Relaxed structures: P4/mmm FeNi(001) on P63/mmc NiSb(10-10)

6 cells of FeNi(001) on 2 of NiSb(10-10), with [100] along [0001]; the film is strained by +4.5% and +2.1% in the plane and −3.6% along its normal. The learned potential PET-MAD placed the film on the substrate, for up to three pairs of terminations. DFT then relaxed up to 6 Å on each side of the interface, with the rest of the substrate held and the rest of the film rigid, and the same atoms of each slab alone.

The interface (24 Fe, 40 Ni and 16 Sb atoms), relaxed in r2SCAN+rVV10:
80
Lattice="0 5.1015 0 -7.8296 0 0 0 0 40.32" pbc="T T F"
Sb -7.829 1.274 7.139
Sb -3.914 1.274 7.139
Ni -5.874 0.03 8.299
Ni -1.959 0.03 8.299
Ni -5.872 2.518 8.298
Ni -1.957 2.518 8.298
Sb -3.916 3.825 9.222
Sb -0.001 3.825 9.222
Sb -5.872 1.275 10.498
Sb -1.958 1.275 10.498
Ni -3.914 2.559 11.572
Ni 0 2.559 11.572
Ni -3.915 5.094 11.571
Ni -0.001 5.094 11.571
Sb -5.872 3.826 12.692
Sb -1.957 3.826 12.692
Sb -3.915 1.275 13.822
Sb 0 1.275 13.822
Ni -5.862 0.004 14.934
Ni -1.968 0.004 14.934
Ni -5.902 2.557 14.978
Ni -1.928 2.557 14.978
Sb -3.915 3.831 16.056
Sb 0 3.864 16.078
Sb -5.9 1.286 17.241
Sb -1.93 1.286 17.241
Ni -3.915 0.004 18.248
Ni -3.915 2.516 18.342
Ni 0 5.095 18.275
Sb -5.846 3.863 19.289
Sb -1.984 3.862 19.289
Ni 0 1.887 19.81
Fe -3.915 0.345 20.995
Fe -3.915 2.907 21.231
Fe -6.531 0.371 21.311
Fe -1.298 0.371 21.311
Fe -6.522 2.893 21.527
Fe -1.306 2.893 21.527
Ni -5.163 1.596 22.971
Ni -2.667 1.596 22.97
Ni -5.17 4.215 22.981
Ni -2.66 4.215 22.981
Ni 0 1.598 23.115
Ni 0 4.209 23.067
Fe -6.478 0.349 24.744
Fe -1.351 0.349 24.744
Fe -3.915 0.359 24.747
Fe -6.478 2.91 24.714
Fe -3.915 2.906 24.713
Fe -1.351 2.91 24.714
Ni -5.22 1.632 26.434
Ni -2.61 1.632 26.434
Ni 0 1.632 26.434
Ni -5.22 4.183 26.434
Ni -2.61 4.183 26.434
Ni 0 4.183 26.434
Fe -6.524 0.357 28.138
Fe -3.915 0.357 28.138
Fe -1.305 0.357 28.138
Fe -6.524 2.908 28.138
Fe -3.915 2.908 28.138
Fe -1.305 2.908 28.138
Ni -5.22 1.632 29.842
Ni -2.61 1.632 29.842
Ni 0 1.632 29.842
Ni -5.22 4.183 29.842
Ni -2.61 4.183 29.842
Ni 0 4.183 29.842
Fe -6.524 0.357 31.546
Fe -3.915 0.357 31.546
Fe -1.305 0.357 31.546
Fe -6.524 2.908 31.546
Fe -3.915 2.908 31.546
Fe -1.305 2.908 31.546
Ni -5.22 1.632 33.249
Ni -2.61 1.632 33.249
Ni 0 1.632 33.249
Ni -5.22 4.183 33.249
Ni -2.61 4.183 33.249
Ni 0 4.183 33.249

The strained slab of P4/mmm FeNi(001) alone (24 Fe and 24 Ni atoms), relaxed in r2SCAN+rVV10:
48
Lattice="0 5.1015 0 -7.8296 0 0 0 0 25.6" pbc="T T F"
Fe -6.528 0.099 6.852
Fe -3.918 0.099 6.852
Fe -1.309 0.099 6.852
Fe -6.528 2.65 6.852
Fe -3.918 2.65 6.852
Fe -1.309 2.65 6.852
Ni -5.223 1.375 8.536
Ni -2.613 1.375 8.536
Ni -0.004 1.375 8.536
Ni -5.223 3.926 8.536
Ni -2.613 3.926 8.536
Ni -0.004 3.926 8.536
Fe -6.528 0.099 10.249
Fe -3.918 0.099 10.249
Fe -1.308 0.099 10.249
Fe -6.528 2.65 10.249
Fe -3.918 2.65 10.249
Fe -1.308 2.65 10.249
Ni -5.223 1.375 11.948
Ni -2.613 1.375 11.948
Ni -0.004 1.375 11.948
Ni -5.223 3.926 11.948
Ni -2.613 3.926 11.948
Ni -0.004 3.926 11.948
Fe -6.528 0.099 13.652
Fe -3.918 0.099 13.652
Fe -1.308 0.099 13.652
Fe -6.528 2.65 13.652
Fe -3.918 2.65 13.652
Fe -1.308 2.65 13.652
Ni -5.223 1.375 15.356
Ni -2.613 1.375 15.356
Ni -0.004 1.375 15.356
Ni -5.223 3.926 15.356
Ni -2.613 3.926 15.356
Ni -0.004 3.926 15.356
Fe -6.528 0.099 17.059
Fe -3.918 0.099 17.059
Fe -1.308 0.099 17.059
Fe -6.528 2.65 17.059
Fe -3.918 2.65 17.059
Fe -1.308 2.65 17.059
Ni -5.223 1.375 18.763
Ni -2.613 1.375 18.763
Ni -0.004 1.375 18.763
Ni -5.223 3.926 18.763
Ni -2.613 3.926 18.763
Ni -0.004 3.926 18.763

The interface (24 Fe, 40 Ni and 16 Sb atoms), relaxed in r2SCAN+rVV10:
80
Lattice="0 5.1015 0 -7.8296 0 0 0 0 40.32" pbc="T T F"
Sb -7.829 1.274 7.209
Sb -3.914 1.274 7.209
Ni -5.874 0.03 8.369
Ni -1.959 0.03 8.369
Ni -5.872 2.518 8.368
Ni -1.957 2.518 8.368
Sb -3.916 3.825 9.292
Sb -0.001 3.825 9.292
Sb -5.872 1.275 10.568
Sb -1.958 1.275 10.568
Ni -3.914 2.559 11.643
Ni 0 2.559 11.643
Ni -3.915 5.094 11.642
Ni -0.001 5.094 11.642
Sb -5.872 3.826 12.762
Sb -1.957 3.826 12.762
Sb -3.915 1.275 13.893
Sb 0 1.275 13.893
Ni -5.875 2.554 15.026
Ni -1.952 2.551 15.02
Ni -5.876 5.098 15.026
Ni -1.952 5.101 15.019
Sb -3.908 3.826 16.14
Sb -0.004 3.826 16.167
Sb -5.878 1.274 17.304
Sb -1.946 1.274 17.299
Ni -3.898 0.013 18.366
Ni -0.011 0.01 18.41
Ni -3.898 2.535 18.365
Ni -0.011 2.538 18.409
Sb -5.845 3.824 19.344
Sb -1.981 3.824 19.476
Ni -3.432 0.053 21.089
Ni -0.637 0.059 21.125
Ni -3.433 2.494 21.089
Ni -0.636 2.488 21.125
Ni -5.961 0.036 21.386
Ni -5.961 2.511 21.386
Fe -2.046 1.275 22.804
Fe -2.043 3.822 22.769
Fe -7.327 1.272 22.941
Fe -4.572 1.273 22.921
Fe -7.332 3.825 22.895
Fe -4.569 3.825 22.878
Ni -5.949 2.553 24.555
Ni -3.317 2.554 24.577
Ni -0.764 2.554 24.579
Ni -5.949 5.095 24.556
Ni -3.317 5.094 24.577
Ni -0.765 5.094 24.579
Fe -7.258 1.273 26.271
Fe -4.649 1.273 26.271
Fe -2.039 1.273 26.271
Fe -7.258 3.824 26.271
Fe -4.649 3.824 26.271
Fe -2.039 3.824 26.271
Ni -5.953 2.549 27.974
Ni -3.344 2.549 27.974
Ni -0.734 2.549 27.974
Ni -5.953 5.099 27.974
Ni -3.344 5.099 27.974
Ni -0.734 5.099 27.974
Fe -7.258 1.273 29.678
Fe -4.649 1.273 29.678
Fe -2.039 1.273 29.678
Fe -7.258 3.824 29.678
Fe -4.649 3.824 29.678
Fe -2.039 3.824 29.678
Ni -5.953 2.549 31.382
Ni -3.344 2.549 31.382
Ni -0.734 2.549 31.382
Ni -5.953 5.099 31.382
Ni -3.344 5.099 31.382
Ni -0.734 5.099 31.382
Fe -7.258 1.273 33.086
Fe -4.649 1.273 33.086
Fe -2.039 1.273 33.086
Fe -7.258 3.824 33.086
Fe -4.649 3.824 33.086
Fe -2.039 3.824 33.086

The strained slab of P4/mmm FeNi(001) alone (24 Fe and 24 Ni atoms), relaxed in r2SCAN+rVV10:
48
Lattice="0 5.1015 0 -7.8296 0 0 0 0 25.6" pbc="T T F"
Ni -5.951 2.549 6.918
Ni -3.342 2.549 6.918
Ni -0.732 2.549 6.918
Ni -5.951 5.1 6.918
Ni -3.342 5.1 6.918
Ni -0.732 5.1 6.918
Fe -7.256 1.274 8.531
Fe -4.646 1.274 8.531
Fe -2.037 1.274 8.531
Fe -7.256 3.825 8.531
Fe -4.646 3.825 8.531
Fe -2.037 3.825 8.531
Ni -5.951 2.549 10.25
Ni -3.342 2.549 10.25
Ni -0.732 2.549 10.25
Ni -5.951 5.1 10.25
Ni -3.342 5.1 10.25
Ni -0.732 5.1 10.25
Fe -7.256 1.274 11.948
Fe -4.646 1.274 11.948
Fe -2.037 1.274 11.948
Fe -7.256 3.825 11.948
Fe -4.646 3.825 11.948
Fe -2.037 3.825 11.948
Ni -5.951 2.549 13.652
Ni -3.342 2.549 13.652
Ni -0.732 2.549 13.652
Ni -5.951 5.1 13.652
Ni -3.342 5.1 13.652
Ni -0.732 5.1 13.652
Fe -7.256 1.274 15.356
Fe -4.646 1.274 15.356
Fe -2.037 1.274 15.356
Fe -7.256 3.825 15.356
Fe -4.646 3.825 15.356
Fe -2.037 3.825 15.356
Ni -5.951 2.549 17.059
Ni -3.342 2.549 17.059
Ni -0.732 2.549 17.059
Ni -5.951 5.1 17.059
Ni -3.342 5.1 17.059
Ni -0.732 5.1 17.059
Fe -7.256 1.274 18.763
Fe -4.646 1.274 18.763
Fe -2.037 1.274 18.763
Fe -7.256 3.825 18.763
Fe -4.646 3.825 18.763
Fe -2.037 3.825 18.763
